Relaxed point defects in KAlSiTeSe3 (P1)

Each is one defect in a periodic cell, named by the atoms that it adds and removes. Nearby atoms may have rearranged, and its site needn't be the most stable one. Unless it was free, the lattice is the bulk crystal's, which may come from another functional.

One Se vacancy (Al7K7Se20Si7Te7, charge +2), relaxed in r2SCAN+rVV10:
48
Lattice="0.909 -4.7236 -10.0513 0.0448 10.699 -5.0567 11.572 -6.5777 -0.188" pbc="T T T"
Se 9.985 1.067 -14.609
K 6.716 0.157 -13.881
Al 4.214 3.334 -13.886
Se 11.679 -3.103 -13.368
Se 6.549 3.522 -13.349
Se 8.456 -2.263 -11.995
Se 3.381 4.376 -11.899
Si 10.7 -2.093 -11.529
Si 5.625 4.507 -11.503
Si 4.149 -2.125 -11.322
Te 10.05 -6.263 -11.226
Te 11.403 0.287 -11.197
Te 4.866 0.257 -10.825
Se 11.236 -3.089 -9.538
Se 6.254 3.466 -9.549
Se 4.592 -3.131 -9.267
K 7.984 -4.203 -9.19
K 9.604 2.476 -9.151
Al 10.771 -7.456 -9.058
K 2.93 2.641 -9.137
K 1.465 -4.257 -8.999
Al 0.49 5.681 -8.775
Al 4.131 -0.908 -8.641
Se 1.601 -0.674 -8.25
Se 2.804 5.864 -8.208
Se 10.044 -6.44 -7.039
Se 11.172 0.033 -6.944
Se 4.493 0.277 -6.585
Si 1.855 6.811 -6.351
Si 0.68 0.331 -6.33
Te 6.354 -3.819 -6.086
Te 7.664 2.752 -6.127
Si 6.592 0.604 -5.981
Te 1.431 2.678 -5.984
Se 7.566 -0.693 -4.496
Se 1.246 -0.737 -4.398
Se 2.536 5.845 -4.376
K 10.993 -1.887 -4.108
Al 6.993 -5.052 -3.88
Al 8.498 1.514 -3.894
K 4.382 -1.937 -3.842
Al 2.009 1.453 -3.74
Se 9.322 -4.906 -3.323
Se 4.302 1.634 -3.035
Se 6.144 -4.13 -1.834
Se 1.028 2.431 -1.796
Si 8.386 -3.924 -1.485
Te 2.506 -1.502 -0.991

One Se vacancy (Al7K7Se20Si7Te7, charge -2), loosely relaxed in r2SCAN+rVV10:
48
Lattice="0.909 -4.7236 -10.0513 0.0448 10.699 -5.0567 11.572 -6.5777 -0.188" pbc="T T T"
Se 9.98 1.082 -14.565
Al 4.222 3.307 -13.897
Se 11.538 -2.928 -13.573
Se 8.409 -2.348 -11.991
Se 3.344 4.286 -11.887
Si 10.637 -2.096 -11.651
Si 5.59 4.517 -11.477
Si 4.152 -1.929 -11.355
Te 4.835 0.464 -11.299
Te 11.295 0.295 -11.185
Te 9.983 -6.214 -11.053
Se 11.383 -3.135 -9.719
Se 6.234 3.475 -9.532
Se 4.747 -2.817 -9.366
K 8.022 -3.957 -9.048
Al 10.674 -7.419 -8.86
K 1.644 -4.048 -8.88
K 3.108 2.372 -8.927
Al 5.495 -0.438 -8.751
K 9.381 2.25 -8.837
Al 0.491 5.639 -8.834
Se 6.494 -7.099 -8.297
Se 7.937 -0.743 -8.281
Se 2.818 5.897 -8.319
Se 1.432 -0.645 -8.104
Se 11.185 -0.066 -6.979
Se 9.802 -6.478 -6.828
Si 6.513 -0.169 -6.426
Si 1.877 6.814 -6.424
Si 0.473 0.298 -6.259
Te 7.171 2.38 -6.101
Te 6.245 -3.812 -6.015
Te 1.215 2.678 -5.955
Se 2.626 5.817 -4.461
Se 7.863 -0.969 -4.278
Se 1.137 -0.693 -4.296
K 10.99 -1.721 -3.975
Al 8.268 1.312 -3.998
K 5.898 4.747 -3.982
Al 6.969 -5.043 -3.832
K 4.628 -1.59 -3.803
Al 1.886 1.518 -3.701
Se 9.29 -4.879 -3.257
Se 4.184 1.744 -3.132
Se 6.115 -4.094 -1.799
Se 0.987 2.522 -1.734
Si 8.367 -3.873 -1.413
Te 2.524 -1.465 -0.981

One Se vacancy (Al7K7Se20Si7Te7, charge -1, atomic moments summing to 0.4 μB), relaxed in r2SCAN+rVV10:
48
Lattice="0.909 -4.7236 -10.0513 0.0448 10.699 -5.0567 11.572 -6.5777 -0.188" pbc="T T T"
Se 9.973 1.084 -14.566
Al 4.211 3.311 -13.888
Se 11.512 -2.96 -13.551
Se 6.529 3.576 -13.346
Se 8.383 -2.361 -11.975
Se 3.331 4.272 -11.874
Si 10.619 -2.098 -11.632
Si 5.577 4.499 -11.476
Si 4.155 -1.975 -11.323
Te 11.28 0.297 -11.191
Te 9.957 -6.225 -11.092
Te 4.87 0.407 -11.115
Se 11.367 -3.118 -9.697
Se 6.239 3.471 -9.529
Se 4.79 -2.931 -9.346
K 8.078 -4.042 -9.014
Al 12.056 -0.914 -9.019
Al 10.678 -7.412 -8.887
K 1.617 -4.06 -8.857
K 9.459 2.338 -8.873
K 3.047 2.443 -8.934
Al 5.668 -0.692 -8.768
Se 8.053 -0.736 -8.33
Se 2.813 5.918 -8.302
Se 1.433 -0.604 -8.132
Se 11.199 -0.023 -6.969
Se 9.802 -6.474 -6.857
Si 6.665 -0.066 -6.511
Si 1.878 6.823 -6.403
Si 0.47 0.323 -6.276
Te 7.241 2.461 -6.135
Te 6.24 -3.828 -6.021
Te 1.198 2.704 -5.938
Se 7.717 -0.889 -4.433
Se 2.598 5.822 -4.442
Se 1.141 -0.677 -4.316
K 10.922 -1.725 -4
Al 8.251 1.378 -3.997
K 5.867 4.774 -3.922
Al 6.964 -5.044 -3.83
K 4.525 -1.654 -3.826
Al 1.876 1.533 -3.695
Se 9.286 -4.854 -3.272
Se 4.182 1.751 -3.122
Se 6.104 -4.11 -1.797
Se 0.997 2.518 -1.699
Si 8.352 -3.888 -1.416
Te 2.508 -1.468 -0.968

One Te vacancy (Al7K7Se21Si7Te6, charge +2), relaxed in r2SCAN+rVV10:
48
Lattice="0.909 -4.7236 -10.0513 0.0448 10.699 -5.0567 11.572 -6.5777 -0.188" pbc="T T T"
Al 4.206 3.381 -13.994
Se 11.406 -3.012 -13.436
Se 3.327 4.285 -11.943
Se 8.272 -2.428 -11.839
Si 5.55 4.473 -11.593
Si 10.542 -2.027 -11.525
Si 4.216 -2.011 -11.431
Te 10.114 -6.144 -11.201
Te 11.079 0.379 -11.174
Te 5.022 0.375 -11.107
Se 9.925 -9.482 -9.626
Se 11.299 -3.033 -9.609
Se 6.214 3.642 -9.573
Se 4.842 -3.02 -9.462
K 2.931 2.484 -9.127
Al 11.992 -0.811 -9.008
K 8.105 -4.182 -8.943
Al 5.678 -0.836 -8.94
Al 10.667 -7.348 -8.845
K 1.616 -3.924 -8.76
K 9.461 2.519 -8.79
Se 6.499 -7.097 -8.36
Se 8.043 -0.933 -8.278
Se 2.747 6.031 -8.344
Se 1.404 -0.562 -8.176
Se 9.78 -6.37 -6.883
Se 11.162 0.061 -6.937
Se 4.959 0.037 -6.762
Si 6.86 -1.07 -6.398
Si 1.842 6.907 -6.434
Si 0.472 0.405 -6.313
Te 5.888 -3.667 -6.002
Te 1.303 2.744 -6.031
Se 2.668 5.883 -4.541
Se 7.72 -1.22 -4.316
Se 1.045 -0.617 -4.346
K 11.155 -1.763 -4.056
K 5.913 4.654 -4.102
Al 6.906 -4.862 -3.884
Al 1.885 1.563 -3.774
K 4.242 -1.621 -3.743
Se 9.237 -4.751 -3.391
Se 4.215 1.739 -3.239
Al 8.449 0.611 -2.996
Se 6.087 -3.987 -1.817
Se 1.062 2.554 -1.748
Si 8.339 -3.786 -1.529
Te 2.326 -1.367 -0.959

One Te vacancy (Al7K7Se21Si7Te6, charge -2), loosely relaxed in r2SCAN+rVV10:
48
Lattice="0.909 -4.7236 -10.0513 0.0448 10.699 -5.0567 11.572 -6.5777 -0.188" pbc="T T T"
Se 9.936 1.031 -14.514
Al 4.22 3.273 -13.88
Se 11.343 -2.883 -13.597
Se 6.53 3.472 -13.321
Se 3.329 4.234 -11.88
Se 8.311 -2.403 -11.758
Si 10.53 -2.129 -11.623
Si 5.593 4.489 -11.469
Si 4.139 -2.013 -11.316
Te 11.246 0.282 -11.177
Te 9.911 -6.287 -11.094
Te 4.933 0.337 -11.059
Se 11.434 -3.156 -9.729
Se 6.213 3.463 -9.488
Se 4.751 -2.972 -9.335
K 8.116 -4.171 -8.979
Al 10.634 -7.45 -8.873
K 9.297 2.186 -8.86
K 3.079 2.398 -8.856
Al 0.495 5.628 -8.869
K 1.587 -4.139 -8.836
Al 5.787 -0.802 -8.787
Se 8.074 -0.979 -8.45
Se 2.827 5.917 -8.322
Se 1.382 -0.623 -8.094
Se 11.23 -0.016 -7.005
Se 5.03 0.417 -6.89
Se 9.738 -6.505 -6.849
Se 6.122 6.515 -6.834
Si 7.428 0.58 -6.471
Si 11.972 -6.265 -6.439
Si 1.895 6.822 -6.436
Te 6.327 -3.813 -6.024
Te 1.079 2.709 -5.915
Se 7.633 -0.808 -4.523
Se 2.564 5.803 -4.476
Se 1.026 -0.659 -4.264
K 4.436 -1.564 -4.121
Al 7.923 1.679 -4.126
K 10.789 -1.602 -4.025
K 5.888 4.546 -4.006
Al 6.96 -5.053 -3.83
Al 1.804 1.548 -3.681
Se 9.273 -4.953 -3.205
Se 4.122 1.712 -3.135
Se 0.97 2.554 -1.676
Si 8.32 -3.96 -1.372
Te 2.58 -1.497 -0.992

One Te vacancy (Al7K7Se21Si7Te6, charge +1, atomic moments summing to 0.5 μB), relaxed in r2SCAN+rVV10:
48
Lattice="0.909 -4.7236 -10.0513 0.0448 10.699 -5.0567 11.572 -6.5777 -0.188" pbc="T T T"
Al 4.216 3.279 -13.929
Se 11.432 -2.962 -13.403
Se 6.525 3.472 -13.329
Se 3.273 4.123 -11.898
Se 8.297 -2.348 -11.805
Si 10.567 -1.985 -11.497
Si 5.508 4.386 -11.494
Si 4.206 -1.989 -11.45
Te 10.088 -6.131 -11.168
Te 11.136 0.413 -11.165
Te 4.986 0.395 -11.142
Se 9.935 -9.5 -9.675
Se 11.31 -3.007 -9.585
Se 4.85 -2.96 -9.482
Se 6.213 3.568 -9.457
Al 12.009 -0.791 -8.996
K 2.98 2.454 -9.018
Al 10.668 -7.37 -8.867
K 8.081 -4.162 -8.942
Al 5.681 -0.756 -8.947
K 9.406 2.499 -8.803
K 1.695 -3.971 -8.74
Se 8.025 -0.807 -8.297
Se 2.768 6.013 -8.348
Se 1.403 -0.587 -8.161
Se 9.77 -6.419 -6.889
Se 11.191 0.105 -6.936
Se 4.922 0.167 -6.822
Si 12.024 -6.209 -6.492
Si 6.803 -1.036 -6.394
Si 1.878 6.898 -6.433
Te 5.998 -3.761 -6.172
Te 1.228 2.727 -6.016
Se 2.633 5.808 -4.553
Se 7.686 -1.074 -4.288
Se 1.042 -0.628 -4.325
K 11.071 -1.758 -4.065
K 5.909 4.703 -4.119
Al 6.894 -4.873 -3.966
K 4.266 -1.672 -3.891
Al 1.877 1.559 -3.772
Se 9.235 -4.724 -3.429
Se 4.206 1.745 -3.256
Al 8.457 0.688 -2.974
Se 6.088 -3.972 -1.882
Se 1.046 2.55 -1.756
Si 8.331 -3.773 -1.568
Te 2.476 -1.412 -0.94

One Te vacancy (Al7K7Se21Si7Te6, charge -1, atomic moments summing to 0.4 μB), loosely relaxed in r2SCAN+rVV10:
48
Lattice="0.909 -4.7236 -10.0513 0.0448 10.699 -5.0567 11.572 -6.5777 -0.188" pbc="T T T"
Se 9.938 1.034 -14.539
Al 4.225 3.277 -13.892
Se 11.365 -2.905 -13.623
Se 6.533 3.497 -13.317
Se 8.313 -2.382 -11.867
Se 3.334 4.222 -11.879
Si 10.545 -2.104 -11.649
Si 5.581 4.459 -11.463
Si 4.155 -2.006 -11.331
Te 11.244 0.29 -11.198
Te 9.925 -6.277 -11.084
Te 4.944 0.348 -11.05
Se 11.385 -3.136 -9.744
Se 6.212 3.457 -9.483
Se 4.785 -2.96 -9.346
Al 12.059 -0.935 -9.058
K 8.113 -4.113 -8.988
Al 10.637 -7.456 -8.871
K 1.603 -4.112 -8.855
K 9.356 2.27 -8.872
K 3.047 2.401 -8.87
Al 5.734 -0.774 -8.78
Se 8.04 -0.826 -8.342
Se 2.817 5.905 -8.323
Se 1.383 -0.634 -8.094
Se 11.231 -0.006 -7.001
Se 9.741 -6.504 -6.856
Se 5 0.389 -6.836
Se 6.123 6.528 -6.841
Si 11.974 -6.267 -6.443
Si 7.35 0.51 -6.393
Si 1.899 6.82 -6.434
Te 6.257 -3.855 -6.04
Te 1.086 2.705 -5.928
Se 7.628 -0.882 -4.471
Se 2.577 5.803 -4.478
Se 1.03 -0.661 -4.269
K 4.386 -1.615 -4.078
Al 8.045 1.489 -4.072
K 10.848 -1.652 -4.003
K 5.88 4.572 -4.016
Al 6.952 -5.05 -3.833
Al 1.811 1.546 -3.695
Se 9.267 -4.925 -3.228
Se 4.134 1.718 -3.151
Se 0.989 2.548 -1.68
Si 8.321 -3.942 -1.387
Te 2.573 -1.495 -0.995

One Al vacancy (Al6K7Se21Si7Te7, charge -3), loosely relaxed in r2SCAN+rVV10:
48
Lattice="0.909 -4.7236 -10.0513 0.0448 10.699 -5.0567 11.572 -6.5777 -0.188" pbc="T T T"
Se 9.885 1.129 -14.56
Al 4.219 3.25 -13.84
Se 11.635 -3.016 -13.46
Se 6.537 3.554 -13.3
Se 8.462 -2.287 -12.001
Se 3.34 4.185 -11.815
Si 10.689 -2.11 -11.586
Si 5.575 4.474 -11.438
Si 4.196 -2.05 -11.279
Te 11.414 0.267 -11.196
Te 9.815 -6.163 -11.062
Te 4.851 0.299 -11.125
Se 11.358 -3.143 -9.641
Se 4.664 -3.312 -9.517
Se 6.293 3.489 -9.488
K 1.59 -4.069 -8.971
K 7.871 -3.762 -9.049
K 9.468 2.286 -8.999
Al 10.581 -7.37 -8.881
Al 0.533 5.623 -8.795
K 3.304 2.148 -8.732
Se 8.074 -0.589 -8.299
Se 2.855 5.821 -8.289
Se 1.328 -0.643 -8.154
Se 11.246 0.003 -6.986
Se 9.731 -6.446 -6.846
Se 4.702 0.018 -6.638
Si 6.895 0.174 -6.599
Si 11.985 -6.27 -6.472
Si 1.935 6.816 -6.416
Te 7.608 2.658 -6.114
Te 6.129 -3.811 -6.038
Te 1.109 2.693 -5.975
Se 7.728 -0.752 -4.535
Se 2.585 5.789 -4.445
Se 1.069 -0.675 -4.324
Al 8.383 1.449 -3.989
Al 6.917 -4.986 -3.86
K 10.953 -1.723 -3.938
K 5.745 4.695 -3.942
K 4.505 -1.57 -3.838
Al 1.884 1.538 -3.731
Se 9.232 -4.753 -3.277
Se 4.166 1.729 -3.207
Se 6.043 -4.072 -1.814
Se 0.977 2.487 -1.767
Si 8.276 -3.841 -1.413
Te 2.589 -1.49 -0.937

One Al vacancy (Al6K7Se21Si7Te7, charge -2, atomic moments summing to 0.6 μB), relaxed in r2SCAN+rVV10:
48
Lattice="0.909 -4.7236 -10.0513 0.0448 10.699 -5.0567 11.572 -6.5777 -0.188" pbc="T T T"
Se 9.873 1.146 -14.532
Al 4.188 3.286 -13.865
Se 11.636 -3.022 -13.519
Se 6.509 3.517 -13.314
Se 8.47 -2.367 -12.045
Se 3.332 4.141 -11.798
Si 10.693 -2.141 -11.629
Si 5.574 4.452 -11.446
Si 4.368 -2.21 -11.186
Te 11.381 0.248 -11.205
Te 9.819 -6.169 -11.08
Te 5.317 0.071 -10.748
Se 11.371 -3.173 -9.68
Se 4.727 -3.551 -9.47
Se 6.302 3.484 -9.496
K 1.568 -4.023 -8.977
K 7.968 -3.792 -9.013
K 9.512 2.342 -9.002
Al 10.58 -7.347 -8.87
K 3.235 2.176 -8.83
Al 0.528 5.593 -8.828
Se 7.628 -0.418 -8.552
Se 2.831 5.813 -8.255
Se 1.326 -0.623 -8.132
Se 11.18 -0.07 -7.011
Se 9.747 -6.392 -6.837
Si 6.702 0.319 -6.619
Se 4.524 0.182 -6.528
Si 12.003 -6.224 -6.448
Si 1.859 6.78 -6.404
Te 7.574 2.72 -6.147
Te 6.149 -3.833 -6.044
Te 1.161 2.73 -5.954
Se 7.726 -0.737 -4.744
Se 2.527 5.801 -4.41
Se 1.081 -0.599 -4.278
Al 8.394 1.445 -4.066
K 10.902 -1.745 -3.966
Al 6.943 -4.994 -3.857
K 5.735 4.72 -3.924
K 4.501 -1.621 -3.836
Al 1.969 1.599 -3.715
Se 9.257 -4.755 -3.25
Se 4.268 1.693 -3.169
Se 6.042 -4.079 -1.822
Se 1.184 2.657 -1.717
Si 8.272 -3.844 -1.397
Te 2.495 -1.519 -0.961

One Si vacancy (Al7K7Se21Si6Te7, charge -4), relaxed in r2SCAN+rVV10:
48
Lattice="0.909 -4.7236 -10.0513 0.0448 10.699 -5.0567 11.572 -6.5777 -0.188" pbc="T T T"
Se 9.874 1.131 -14.473
Al 4.223 3.33 -13.88
Se 11.61 -3.036 -13.545
Se 6.531 3.561 -13.324
Se 8.43 -2.495 -12.092
Se 3.356 4.322 -11.887
Si 10.62 -2.203 -11.694
Si 5.611 4.569 -11.458
Si 4.179 -1.983 -11.294
Te 11.293 0.218 -11.22
Te 9.883 -6.203 -11.037
Te 4.9 0.368 -11.02
Se 11.405 -3.176 -9.712
Se 6.215 3.538 -9.494
Se 4.75 -3.017 -9.376
K 8.022 -4.004 -9.109
Al 12.03 -0.97 -9.036
K 1.541 -4.094 -8.928
K 9.252 2.096 -8.927
Al 10.538 -7.362 -8.813
K 3.126 2.339 -8.772
Se 8.058 -0.897 -8.634
Al 5.783 -0.734 -8.551
Se 2.8 5.884 -8.316
Se 1.294 -0.635 -8.104
Se 11.217 -0.028 -6.984
Se 4.478 0.121 -6.89
Se 9.724 -6.456 -6.729
Si 11.978 -6.28 -6.423
Si 1.887 6.823 -6.442
Te 7.589 2.787 -6.094
Te 6.349 -3.77 -6.037
Te 1.071 2.707 -5.912
Se 2.59 5.849 -4.466
Se 7.843 -1.034 -4.311
Se 1.069 -0.665 -4.256
Al 8.253 1.235 -4.228
K 4.655 -1.415 -4.075
K 10.897 -1.704 -3.914
K 5.88 4.688 -3.901
Al 6.982 -4.986 -3.811
Al 1.849 1.545 -3.701
Se 9.282 -4.824 -3.19
Se 4.147 1.797 -3.167
Se 6.055 -4.044 -1.815
Se 1 2.529 -1.694
Si 8.295 -3.872 -1.354
Te 2.585 -1.489 -1.017

One Si vacancy (Al7K7Se21Si6Te7, charge -3, atomic moments summing to 0.6 μB), relaxed in r2SCAN+rVV10:
48
Lattice="0.909 -4.7236 -10.0513 0.0448 10.699 -5.0567 11.572 -6.5777 -0.188" pbc="T T T"
Se 9.918 1.061 -14.521
Al 4.223 3.324 -13.898
Se 11.475 -2.989 -13.643
Se 6.53 3.577 -13.342
Se 8.367 -2.489 -12.072
Se 3.341 4.319 -11.911
Si 10.573 -2.172 -11.72
Si 5.594 4.584 -11.488
Si 4.161 -1.928 -11.255
Te 11.268 0.232 -11.242
Te 9.979 -6.244 -11.007
Te 4.915 0.423 -11.029
Se 11.402 -3.164 -9.774
Se 6.197 3.557 -9.522
Se 4.745 -2.874 -9.281
K 8.031 -4.032 -9.11
Al 12.015 -0.959 -9.06
K 1.586 -4.103 -8.904
K 9.261 2.157 -8.884
Al 10.638 -7.445 -8.809
K 3.071 2.402 -8.832
Se 8.176 -0.892 -8.686
Al 5.914 -0.669 -8.669
Se 2.786 5.905 -8.338
Se 1.391 -0.657 -8.034
Se 11.208 -0.029 -6.997
Se 4.83 0.418 -6.898
Se 9.758 -6.519 -6.764
Si 1.879 6.827 -6.453
Si 11.994 -6.286 -6.39
Te 7.169 2.434 -6.103
Te 6.341 -3.754 -6.042
Te 1.093 2.695 -5.89
Se 2.589 5.843 -4.483
Se 7.792 -1.154 -4.202
Se 1.076 -0.659 -4.218
K 4.588 -1.419 -4.095
Al 8.158 1.111 -4.114
K 10.905 -1.693 -3.94
K 5.871 4.714 -3.902
Al 6.972 -4.974 -3.824
Al 1.836 1.558 -3.648
Se 9.278 -4.911 -3.186
Se 4.136 1.794 -3.09
Se 6.082 -4.069 -1.792
Se 0.989 2.573 -1.651
Si 8.325 -3.885 -1.372
Te 2.579 -1.483 -1.025

One interstitial Se atom (Al7K7Se22Si7Te7, charge -2), loosely relaxed in r2SCAN+rVV10:
50
Lattice="0.909 -4.7236 -10.0513 0.0448 10.699 -5.0567 11.572 -6.5777 -0.188" pbc="T T T"
Se 9.892 0.988 -14.559
K 6.669 0.342 -13.99
Al 3.954 3.117 -13.804
Se 11.405 -2.819 -13.457
Se 6.181 3.727 -13.269
Se 8.28 -2.088 -11.852
Se 2.962 3.59 -11.712
Si 10.542 -2.005 -11.515
Si 4.177 -2.125 -11.389
Si 5.064 4.492 -11.358
Te 10.129 -6.366 -11.164
Te 11.219 0.362 -11.062
Te 4.816 0.267 -11.006
Se 11.219 -3.109 -9.62
Se 6.288 3.659 -9.621
Se 4.906 -3.133 -9.461
K 7.977 -4.368 -9.352
Al 10.728 -7.569 -8.935
Al 11.955 -0.937 -8.929
K 9.461 2.47 -8.916
Al 5.602 -0.929 -8.817
K 3.273 2.449 -8.636
Se 7.858 -0.371 -8.34
K 2.019 -4.155 -8.223
Se 1.477 -0.739 -8.186
Se 2.69 5.932 -8.196
Se 9.831 -6.647 -6.937
Se 11.026 -0.099 -6.889
Se 4.662 -0.085 -6.782
Si 6.875 0.357 -6.398
Si 0.477 0.173 -6.337
Si 1.69 6.723 -6.312
Te 8.125 -3.402 -6.225
Te 7.331 2.82 -6.118
Te 1.135 2.573 -5.973
Se 4.61 -4.09 -5.926
Se 7.533 -0.474 -4.365
Se 2.429 5.627 -4.435
Al 7.134 -4.74 -4.33
Se 1.151 -0.783 -4.35
K 10.602 -2.037 -4.218
Al 8.158 1.76 -3.888
K 4.455 -1.732 -3.751
Al 1.865 1.436 -3.744
Se 9.414 -5.086 -3.178
Se 4.194 1.71 -3.239
Se 6.22 -4.022 -2.106
Se 1.033 2.31 -1.687
Si 8.411 -4.02 -1.493
Te 2.224 -1.564 -0.833

One interstitial Se atom (Al7K7Se22Si7Te7, charge -1, atomic moments summing to 0.6 μB), relaxed in r2SCAN+rVV10:
50
Lattice="0.909 -4.7236 -10.0513 0.0448 10.699 -5.0567 11.572 -6.5777 -0.188" pbc="T T T"
Se 9.922 0.983 -14.458
Al 4.009 3.188 -13.813
Se 11.437 -2.912 -13.443
Se 6.266 3.7 -13.248
Se 8.321 -2.071 -11.877
Se 2.993 3.802 -11.757
Si 4.196 -2.019 -11.474
Si 10.583 -2.015 -11.526
Si 5.136 4.573 -11.421
Te 10.093 -6.361 -11.111
Te 11.358 0.33 -11.095
Te 4.882 0.354 -11.029
Se 11.207 -3.112 -9.603
Se 4.826 -3.075 -9.547
Se 6.114 3.664 -9.545
K 7.925 -4.279 -9.305
K 9.406 2.335 -9.006
Al 10.716 -7.541 -8.872
Al 12.008 -0.955 -8.936
Al 5.549 -0.903 -8.836
K 3.056 2.363 -8.781
K 1.792 -4.128 -8.613
Se 7.839 -0.581 -8.245
Se 2.747 5.839 -8.182
Se 1.46 -0.727 -8.139
Se 9.817 -6.617 -6.883
Se 11.097 -0.038 -6.921
Se 4.63 -0.044 -6.792
Si 6.851 0.311 -6.373
Se 4.744 -3.93 -6.285
Si 0.47 0.205 -6.293
Si 1.767 6.747 -6.336
Te 7.404 2.749 -6.137
Te 7.777 -3.598 -6.006
Te 1.09 2.619 -5.983
Se 2.426 5.7 -4.405
Se 1.14 -0.736 -4.309
Se 7.488 -0.502 -4.325
K 10.597 -1.961 -4.191
Al 7.242 -4.996 -3.967
K 5.738 4.961 -3.976
Al 8.195 1.716 -3.884
K 4.448 -1.828 -3.819
Al 1.871 1.492 -3.767
Se 4.202 1.774 -3.305
Se 9.488 -5.152 -3.037
Se 6.234 -4.093 -1.939
Se 1.042 2.464 -1.754
Si 8.44 -4.026 -1.369
Te 2.381 -1.556 -0.914

One interstitial Te atom (Al7K7Se21Si7Te8, charge -2), relaxed in r2SCAN+rVV10:
50
Lattice="0.909 -4.7236 -10.0513 0.0448 10.699 -5.0567 11.572 -6.5777 -0.188" pbc="T T T"
Se 9.902 0.96 -14.473
K 6.66 0.309 -14.004
Al 3.963 3.126 -13.802
Se 11.396 -2.884 -13.447
Se 6.202 3.723 -13.301
Se 8.278 -2.106 -11.859
Se 2.985 3.607 -11.713
Si 4.2 -2.053 -11.464
Si 10.541 -2.031 -11.514
Si 5.075 4.578 -11.419
Te 10.093 -6.386 -11.118
Te 11.252 0.326 -11.069
Te 4.852 0.321 -11.014
Se 11.208 -3.134 -9.616
Se 6.262 3.72 -9.643
Se 4.827 -3.105 -9.533
K 7.922 -4.316 -9.293
Al 10.728 -7.577 -8.89
Al 11.969 -0.968 -8.934
K 9.455 2.382 -8.927
Al 5.539 -0.927 -8.819
K 3.28 2.476 -8.647
K 1.785 -4.152 -8.496
Se 7.818 -0.469 -8.312
Se 1.476 -0.722 -8.185
Se 2.698 5.919 -8.197
Se 9.831 -6.68 -6.894
Se 11.027 -0.129 -6.897
Se 4.628 -0.033 -6.785
Si 6.851 0.33 -6.392
Si 0.479 0.178 -6.329
Si 1.689 6.703 -6.315
Te 4.42 -3.783 -6.168
Te 8.212 -3.507 -6.108
Te 7.349 2.783 -6.131
Te 1.107 2.591 -6.004
Se 7.521 -0.51 -4.365
Se 2.428 5.633 -4.427
Se 1.178 -0.762 -4.347
Al 7.356 -4.845 -4.19
K 10.641 -2.023 -4.153
Al 8.151 1.722 -3.888
Al 1.879 1.471 -3.793
K 4.507 -1.641 -3.573
Se 4.208 1.786 -3.324
Se 9.52 -5.177 -3.029
Se 6.27 -4.086 -2.072
Se 1.052 2.39 -1.755
Si 8.439 -4.059 -1.406
Te 2.217 -1.581 -0.846

One interstitial Te atom (Al7K7Se21Si7Te8, charge -1, atomic moments summing to 0.6 μB), loosely relaxed in r2SCAN+rVV10:
50
Lattice="0.909 -4.7236 -10.0513 0.0448 10.699 -5.0567 11.572 -6.5777 -0.188" pbc="T T T"
Se 9.922 0.969 -14.48
K 6.654 0.266 -14.013
Al 3.964 3.178 -13.799
Se 11.435 -2.906 -13.447
Se 6.243 3.685 -13.304
Se 8.304 -2.098 -11.892
Se 3.015 3.789 -11.713
Si 4.174 -2.011 -11.497
Si 10.564 -2.03 -11.528
Si 5.184 4.524 -11.422
Te 10.092 -6.369 -11.124
Te 11.304 0.32 -11.084
Te 4.844 0.359 -11.027
Se 4.808 -3.077 -9.576
Se 11.203 -3.132 -9.614
Se 6.235 3.614 -9.593
K 7.908 -4.294 -9.353
Al 10.72 -7.556 -8.891
Al 11.979 -0.971 -8.933
K 9.474 2.335 -8.927
Al 5.522 -0.905 -8.842
K 3.167 2.432 -8.694
K 1.759 -4.103 -8.578
Se 7.813 -0.568 -8.275
Se 1.465 -0.715 -8.174
Se 2.711 5.878 -8.165
Se 9.823 -6.682 -6.881
Se 11.045 -0.095 -6.907
Se 4.619 -0.039 -6.787
Si 6.844 0.309 -6.39
Si 0.473 0.18 -6.314
Si 1.705 6.732 -6.311
Te 4.73 -3.75 -6.184
Te 7.968 -3.634 -6.059
Te 7.378 2.751 -6.136
Te 1.055 2.605 -6.003
Se 7.513 -0.523 -4.359
Se 2.403 5.686 -4.393
Se 1.174 -0.752 -4.334
K 10.614 -1.982 -4.171
Al 7.302 -4.992 -4.037
Al 8.196 1.701 -3.898
Al 1.853 1.491 -3.793
K 4.482 -1.625 -3.549
Se 4.185 1.819 -3.346
Se 9.525 -5.166 -3.044
Se 6.261 -4.107 -2.016
Se 1.025 2.438 -1.769
Si 8.455 -4.04 -1.396
Te 2.239 -1.552 -0.861

One interstitial Al atom (Al8K7Se21Si7Te7, charge +3), relaxed in r2SCAN+rVV10:
50
Lattice="0.909 -4.7236 -10.0513 0.0448 10.699 -5.0567 11.572 -6.5777 -0.188" pbc="T T T"
Se 9.931 1.135 -14.61
K 6.748 0.059 -13.908
Al 4.33 3.418 -13.939
Se 11.616 -2.847 -13.483
Se 8.413 -2.202 -12.032
Se 3.628 4.515 -11.895
Si 10.648 -2.021 -11.58
Si 5.849 4.346 -11.551
Si 3.966 -1.926 -11.466
Te 9.864 -6.166 -11.189
Te 11.442 0.31 -11.143
Te 4.667 0.433 -11.054
Se 11.256 -3.119 -9.649
Se 4.65 -2.999 -9.562
Se 6.328 3.238 -9.59
K 7.72 -4.069 -9.466
Al 10.629 -7.356 -9.022
K 1.581 -4.08 -8.904
Al 5.459 -0.83 -8.903
K 9.587 2.027 -8.786
K 2.986 2.527 -8.821
Al 0.547 5.613 -8.78
Se 6.66 -7.205 -8.398
Se 7.791 -0.748 -8.348
Se 2.882 5.853 -8.259
Se 1.315 -0.541 -8.122
Se 11.3 -0.145 -6.86
Se 4.645 0.004 -6.808
Se 9.651 -6.858 -6.701
Si 6.901 0.227 -6.479
Si 11.929 -6.465 -6.381
Si 1.971 6.818 -6.389
Te 7.487 2.653 -6.139
Te 6.819 -3.966 -6.01
Te 11.893 -3.892 -6.05
Al 9.36 -4.676 -5.565
Se 7.732 -0.708 -4.54
Se 2.762 5.901 -4.441
Se 1.108 -0.729 -4.249
Al 8.399 1.54 -3.975
K 4.503 -1.639 -3.898
Al 6.878 -5.374 -3.646
K 11.363 -1.275 -3.575
Al 1.545 1.545 -3.629
Se 3.861 1.945 -3.394
Se 9.281 -5.211 -3.144
Se 6.049 -4.101 -1.855
Se 0.77 2.561 -1.651
Si 8.263 -3.823 -1.413
Te 2.535 -1.452 -1.021
